Relaxed surfaces of NdInO3 (Pnma)

Miller indices refer to the conventional cell with roughly a = 5.9 Å, b = 8.2 Å, c = 5.6 Å. A slab's termination, or an adsorbate's site, needn't be the most stable one. Unless it was free, the lattice is the bulk crystal's, which may come from another functional.

A (121) slab (16 In, 16 Nd and 48 O atoms), relaxed in r2SCAN:
80
Lattice="8.188 0 0 -0.4255 11.5619 0 0 0 26.6662" pbc="T T F"
O 7.467 9.836 7.881
O 4.02 1.989 8.028
O 8.039 3.699 8.113
O 4.181 7.786 8.167
O 2.16 5.414 8.308
Nd 2.119 3.089 8.759
Nd 6.014 3.03 8.932
In 0.163 5.593 8.959
In -0.228 11.437 8.984
In 4.296 0.204 9.06
In 4.032 5.936 9.1
Nd 6.198 8.52 9.101
O 1.933 10.929 9.127
O 6.401 0.731 9.239
Nd 2.278 8.645 9.195
O 6.17 5.669 9.397
O 0.239 7.569 9.759
O 3.856 4.026 10.091
O 4.491 9.909 10.082
O 0.927 1.597 10.154
O 3.286 7.058 10.757
O 0.573 4.7 10.864
O 7.663 10.432 10.872
O 4.05 1.003 11.043
O 6.373 2.927 11.236
O 6.14 7.884 11.624
Nd 2.016 0.069 11.72
Nd 6.273 0.199 11.659
In -0.048 8.603 11.843
In 0.251 2.855 11.876
In 4.325 2.929 11.928
Nd 6.615 5.58 11.855
In 4.154 8.673 11.877
O 2.021 9.3 11.855
Nd 2.33 5.537 12.211
O 2.278 3.009 12.596
O 8.082 1.039 12.924
O 4.603 4.886 12.854
O 0.498 6.837 12.925
O 4.798 10.284 13.141
O 7.697 4.161 13.525
O 4.839 1.845 13.742
O 3.809 7.608 13.741
O -0.296 9.56 13.813
O 2.029 11.436 14.07
Nd 1.977 8.908 14.455
In -0.018 11.516 14.738
In 4.481 0.028 14.79
O 2.286 5.145 14.811
In 0.152 5.772 14.789
In 4.355 5.842 14.823
Nd 5.88 8.865 14.811
Nd 2.717 2.815 14.946
Nd 6.647 2.684 15.008
O 6.355 6.561 15.042
O 6.122 11.519 15.431
O 0.682 1.88 15.623
O 4.832 4.013 15.794
O 3.734 9.745 15.802
O 1.02 7.388 15.909
O 3.805 1.286 16.512
O 8.004 4.537 16.584
O 0.451 10.419 16.575
O 4.068 6.876 16.907
O 6.325 8.777 17.27
O 6.519 2.152 17.428
O 2.374 3.516 17.539
Nd 2.029 5.8 17.472
In 0.436 2.679 17.607
Nd 6.297 5.925 17.565
In 0.274 8.509 17.567
In 4.535 3.008 17.683
In 4.144 8.852 17.707
Nd 6.481 11.416 17.735
Nd 2.188 11.356 17.907
O 2.146 9.032 18.358
O 0.126 6.659 18.5
O 0.712 0.895 18.639
O 4.456 10.747 18.553
O 5.027 4.609 18.785

A (100) slab (8 In, 8 Nd and 24 O atoms), relaxed in r2SCAN:
40
Lattice="5.6374 0 0 0 8.1741 0 0 0 26.7486" pbc="T T F"
O 0.884 4.238 8.075
O 0.884 8.023 8.075
O 3.52 6.131 8.549
Nd 0.148 2.044 8.69
In 2.751 4.218 8.995
In 2.751 8.044 8.995
O 2.39 2.044 9.087
Nd 0.084 6.131 9.146
O 4.494 0.534 10.062
O 4.494 3.553 10.062
O 1.797 4.595 10.846
O 1.797 7.666 10.846
Nd 2.98 2.044 11.482
O 4.925 6.131 11.509
In 5.628 4.127 11.859
In 5.628 8.134 11.859
O 0.667 2.044 12.032
Nd 2.725 6.131 12.354
O 3.918 0.515 13.049
O 3.918 3.572 13.049
O 1.099 4.602 13.699
O 1.099 7.659 13.699
Nd 5.543 2.044 14.394
O 3.485 6.131 14.717
In 2.809 0.04 14.889
In 2.809 4.047 14.889
O 2.106 2.044 15.24
Nd 0.161 6.131 15.266
O 4.616 0.508 15.903
O 4.616 3.579 15.903
O 1.675 4.621 16.687
O 1.675 7.64 16.687
Nd 2.902 2.044 17.602
O 5.209 6.131 17.661
In 5.57 0.131 17.754
In 5.57 3.956 17.754
Nd 2.966 6.131 18.059
O 0.701 2.044 18.2
O 3.703 0.151 18.674
O 3.703 3.936 18.674

A (001) slab (8 In, 8 Nd and 24 O atoms), relaxed in r2SCAN:
40
Lattice="5.9383 0 0 0 8.1741 0 0 0 28.2264" pbc="T T F"
O 0.528 2.044 9.09
O 3.953 4.163 9.056
O 3.953 8.099 9.056
Nd 2.819 2.044 9.483
Nd 2.924 6.131 9.779
In 5.871 0.085 9.877
In 5.871 4.002 9.877
O 0.541 6.131 9.985
O 1.865 0.486 10.993
O 1.865 3.601 10.993
O 5.11 0.347 11.808
O 5.11 3.74 11.808
O 3.483 6.131 11.936
Nd 0.572 2.044 12.612
In 3.178 0.016 12.667
In 3.178 4.071 12.667
Nd 5.781 6.131 12.829
O 2.87 2.044 13.369
O 1.441 4.684 13.835
O 1.441 7.577 13.835
O 4.411 4.684 14.391
O 4.411 7.577 14.391
O 5.839 2.044 14.858
Nd 2.812 6.131 15.397
In 0.209 0.016 15.56
Nd 3.541 2.044 15.614
In 0.209 4.071 15.56
O 0.514 6.131 16.29
O 2.141 0.347 16.418
O 2.141 3.74 16.418
O 4.835 0.486 17.234
O 4.835 3.601 17.234
O 3.511 6.131 18.242
In 2.902 0.085 18.349
In 2.902 4.002 18.349
Nd 5.893 6.131 18.447
Nd 5.788 2.044 18.743
O 3.497 2.044 19.137
O 0.984 4.163 19.17
O 0.984 8.099 19.17

A (120) slab (16 In, 16 Nd and 48 O atoms), relaxed in r2SCAN:
80
Lattice="5.6374 0 0 0 14.4177 0 0 0 28.4921" pbc="T T F"
O 3.785 13.004 7.8
O 1.616 6.035 8.075
Nd 2.869 10.994 8.246
O 4.184 9.001 8.293
In 2.875 0.228 8.495
O 5.004 3.935 8.491
In 2.916 7.479 8.587
O 0.684 11.21 8.596
Nd 2.826 4.097 8.698
O 1.87 1.94 8.834
O 4.529 0.787 9.637
O 1.571 8.466 9.84
In 0.03 2.562 9.891
In 5.539 9.755 9.949
Nd 5.467 13.031 9.859
O 3.61 6.034 9.98
Nd 0.249 6.275 10.068
O 2.056 13.639 10.198
O 3.856 11.116 10.277
O 1.229 4.301 10.672
O 3.953 3.257 11.186
O 4.835 8.331 11.422
O 1.035 10.949 11.501
Nd 2.953 1.141 11.597
O 0.701 1.671 11.828
In 2.876 5.032 11.802
In 2.754 12.232 11.772
Nd 2.621 8.917 11.974
O 4.559 13.401 11.99
O 1.678 6.781 12.306
O 4.524 5.656 12.949
Nd 5.556 3.525 13.171
O 3.444 10.784 13.242
O 1.795 13.519 13.154
In 5.553 7.471 13.334
In 0.029 0.253 13.364
O 2.137 4.095 13.615
Nd 0.028 11.366 13.584
O 3.956 1.509 13.673
O 0.99 9.233 14.031
O 3.809 8.145 14.462
O 1.137 1.452 14.819
Nd 2.847 6.013 14.908
O 4.956 13.284 14.877
In 2.848 2.708 15.128
O 0.625 6.595 15.25
In 2.735 9.908 15.158
O 4.614 3.86 15.338
Nd 2.737 13.853 15.321
O 1.705 11.723 15.543
O 4.497 10.597 16.186
O 1.74 3.977 16.502
Nd 5.439 8.462 16.518
O 3.52 1.29 16.664
In 5.573 5.146 16.72
In 0.058 12.347 16.69
Nd 0.134 1.82 16.896
O 3.853 6.429 16.991
O 2.017 9.048 17.07
O 1.134 14.122 17.306
O 4.048 13.078 17.82
O 1.037 6.262 18.215
O 4.875 3.739 18.294
Nd 3.067 11.104 18.424
In 2.72 7.624 18.543
O 0.791 11.345 18.512
In 2.849 0.399 18.601
Nd 2.648 4.347 18.633
O 4.39 8.913 18.652
O 1.71 2.174 18.855
O 4.688 1.021 19.658
Nd 0.007 13.281 19.794
O 3.503 6.168 19.896
In 0.097 9.899 19.905
In 0.056 2.733 19.997
O 2.185 13.444 20.001
Nd 0.051 6.385 20.246
O 1.366 8.377 20.199
O 4.435 11.344 20.417
O 0.966 4.375 20.692
